Relaxed structures: Fm-3m Al(110) on Pm-3m LaSn3(110)

3 cells of Al(110) on 1 of LaSn3(110), with [1-1-2] along [001]; the film is strained by −1.9% and −1.9% in the plane and +2.1% along its normal. The learned potential PET-MAD placed the film on the substrate, for up to three pairs of terminations. DFT then relaxed up to 6 Å on each side of the interface, with the rest of the substrate held and the rest of the film rigid, and the same atoms of each slab alone.

The interface (27 Al, 4 La and 12 Sn atoms), relaxed in r2SCAN+rVV10:
43
Lattice="4.7812 0 0 0 6.7616 0 0 0 38.4" pbc="T T F"
Sn 2.382 1.438 6.629
Sn 2.389 5.315 6.652
Sn 4.778 6.759 8.038
La 4.779 3.378 8.174
Sn 2.395 1.723 9.848
Sn 2.391 5.033 9.854
La 0 0 11.482
Sn 0 3.381 11.482
Sn 2.391 1.69 13.172
Sn 2.391 5.071 13.172
Sn 0.004 0.005 14.843
La 0.001 3.385 14.779
Sn 2.364 1.753 16.589
Sn 2.425 5.035 16.584
Sn 0.008 3.398 18.121
La 0.006 0.016 18.175
Al 2.402 0.024 20.467
Al 3.937 2.272 20.503
Al 0.873 4.534 20.499
Al 0.014 0.023 21.808
Al 1.586 2.281 21.86
Al 3.224 4.529 21.858
Al 2.406 0.024 23.312
Al 3.995 2.265 23.343
Al 0.817 4.545 23.343
Al 0.016 0.025 24.759
Al 1.609 2.271 24.758
Al 3.203 4.54 24.757
Al 2.406 0.025 26.23
Al 4 2.279 26.23
Al 0.813 4.532 26.23
Al 0.015 0.025 27.687
Al 1.609 2.278 27.687
Al 3.203 4.532 27.687
Al 2.407 0.023 29.09
Al 4.001 2.277 29.09
Al 0.813 4.531 29.09
Al 0.014 0.019 30.563
Al 1.607 2.272 30.563
Al 3.201 4.526 30.563
Al 2.403 0.019 31.933
Al 3.997 2.273 31.933
Al 0.809 4.527 31.933

The slab of Pm-3m LaSn3(110) alone (4 La and 12 Sn atoms), relaxed in r2SCAN+rVV10:
16
Lattice="4.7812 0 0 0 6.7616 0 0 0 25.6" pbc="T T F"
Sn 2.382 1.438 6.975
Sn 2.389 5.315 6.998
Sn 4.778 6.759 8.384
La 4.779 3.378 8.52
Sn 2.395 1.723 10.194
Sn 2.391 5.033 10.2
La 0 0 11.828
Sn 0 3.381 11.828
Sn 2.391 1.69 13.518
Sn 2.391 5.071 13.518
La 0 3.381 15.146
Sn 4.779 0 15.158
Sn 2.39 1.837 17.052
Sn 2.39 4.929 17.05
La 0 0.002 18.326
Sn 4.779 3.382 18.619

The strained slab of Fm-3m Al(110) alone (27 Al atoms), relaxed in r2SCAN+rVV10:
27
Lattice="4.7812 0 0 0 6.7616 0 0 0 25.6" pbc="T T F"
Al 2.411 0.032 7.075
Al 4.005 2.286 7.075
Al 0.817 4.54 7.075
Al 0.021 0.033 8.439
Al 1.615 2.287 8.439
Al 3.208 4.54 8.439
Al 2.412 0.033 9.907
Al 4.006 2.287 9.907
Al 0.818 4.541 9.908
Al 0.022 0.035 11.324
Al 1.616 2.288 11.324
Al 3.21 4.542 11.324
Al 2.414 0.036 12.797
Al 4.008 2.29 12.797
Al 0.82 4.543 12.797
Al 0.023 0.035 14.254
Al 1.616 2.289 14.254
Al 3.21 4.543 14.254
Al 2.414 0.034 15.657
Al 4.008 2.288 15.657
Al 0.821 4.542 15.657
Al 0.021 0.03 17.13
Al 1.615 2.284 17.13
Al 3.209 4.537 17.13
Al 2.41 0.03 18.499
Al 4.004 2.284 18.499
Al 0.817 4.538 18.499

The interface (27 Al, 4 La and 12 Sn atoms), relaxed in r2SCAN+rVV10:
43
Lattice="4.7812 0 0 0 6.7616 0 0 0 40.32" pbc="T T F"
Sn 2.366 1.555 7.373
Sn 4.752 6.716 8.4
La 4.775 3.381 8.916
Sn 2.396 1.441 10.344
Sn 2.387 5.01 10.597
La 4.78 0.038 12.196
Sn 4.773 3.389 12.152
Sn 2.391 1.69 13.803
Sn 2.391 5.071 13.803
Sn 0.042 0.055 15.502
La 4.778 3.436 15.473
Sn 2.405 1.69 17.148
Sn 2.383 5.177 17.053
La 4.749 6.675 18.841
Sn 0.175 3.187 18.893
Sn 2.55 4.605 20.114
Al 3.705 2.326 21.465
Al 1.983 0.246 21.601
Al 0.288 4.707 21.735
Al 4.382 0.199 23.03
Al 1.192 2.456 23.041
Al 2.736 4.687 23.115
Al 1.969 0.2 24.507
Al 3.574 2.437 24.491
Al 0.373 4.705 24.557
Al 4.362 0.201 25.959
Al 1.181 2.444 25.962
Al 2.773 4.711 25.972
Al 1.982 0.198 27.433
Al 3.575 2.452 27.433
Al 0.388 4.705 27.433
Al 4.372 0.198 28.89
Al 1.184 2.451 28.89
Al 2.778 4.705 28.89
Al 1.982 0.196 30.293
Al 3.576 2.45 30.293
Al 0.389 4.704 30.293
Al 4.37 0.192 31.766
Al 1.183 2.446 31.766
Al 2.776 4.699 31.766
Al 1.978 0.192 33.135
Al 3.572 2.446 33.135
Al 0.384 4.7 33.135

The slab of Pm-3m LaSn3(110) alone (4 La and 12 Sn atoms), relaxed in r2SCAN+rVV10:
16
Lattice="4.7812 0 0 0 6.7616 0 0 0 25.92" pbc="T T F"
Sn 2.366 1.555 6.521
Sn 4.752 6.716 7.548
La 4.775 3.381 8.064
Sn 2.396 1.441 9.492
Sn 2.387 5.01 9.745
La 4.78 0.038 11.344
Sn 4.773 3.389 11.299
Sn 2.391 1.69 12.951
Sn 2.391 5.071 12.951
La 0.01 3.441 14.636
Sn 4.774 0.026 14.666
Sn 2.397 1.619 16.209
Sn 2.416 4.906 16.421
La 4.773 6.742 17.907
Sn 4.642 3.259 18.495
Sn 2.285 4.801 19.41

The interface (27 Al, 4 La and 12 Sn atoms), relaxed in r2SCAN+rVV10:
43
Lattice="4.7812 0 0 0 6.7616 0 0 0 38.4" pbc="T T F"
Sn 4.777 3.388 6.585
La 0 0.005 6.956
Sn 2.391 1.873 8.178
Sn 2.392 4.894 8.175
Sn 4.781 -0.001 10.114
La 4.779 3.381 10.123
Sn 2.391 1.69 11.693
Sn 2.391 5.071 11.693
La 0 0 13.383
Sn 0 3.381 13.383
Sn 2.39 1.763 14.929
Sn 2.394 5.035 15.032
La 0.004 3.352 16.739
Sn 4.721 6.696 16.825
Sn 2.361 1.335 18.104
Sn 2.425 4.978 18.58
Al 0.095 4.676 20.317
Al 3.378 2.43 20.482
Al 1.677 0.189 20.565
Al 4.121 0.157 21.854
Al 0.914 2.473 21.852
Al 2.516 4.672 21.869
Al 0.125 4.682 23.329
Al 1.715 0.176 23.369
Al 3.326 2.414 23.357
Al 4.11 0.166 24.782
Al 0.927 2.427 24.783
Al 2.518 4.673 24.779
Al 1.721 0.159 26.255
Al 3.315 2.413 26.255
Al 0.128 4.667 26.255
Al 4.111 0.159 27.712
Al 0.924 2.413 27.712
Al 2.518 4.667 27.712
Al 1.722 0.158 29.115
Al 3.316 2.411 29.115
Al 0.128 4.665 29.115
Al 4.11 0.153 30.588
Al 0.922 2.407 30.588
Al 2.516 4.661 30.588
Al 1.718 0.153 31.958
Al 3.312 2.407 31.958
Al 0.124 4.661 31.958

The slab of Pm-3m LaSn3(110) alone (4 La and 12 Sn atoms), relaxed in r2SCAN+rVV10:
16
Lattice="4.7812 0 0 0 6.7616 0 0 0 25.6" pbc="T T F"
Sn 4.777 3.388 6.977
La 0 0.005 7.349
Sn 2.391 1.873 8.571
Sn 2.392 4.894 8.568
Sn 4.781 -0.001 10.506
La 4.779 3.381 10.516
Sn 2.391 1.69 12.085
Sn 2.391 5.071 12.085
La 0 0 13.775
Sn 0 3.381 13.775
Sn 2.39 1.736 15.428
Sn 2.389 5.024 15.426
La 4.78 3.38 17.104
Sn 4.78 0 17.229
Sn 2.389 1.445 18.609
Sn 2.389 5.318 18.609
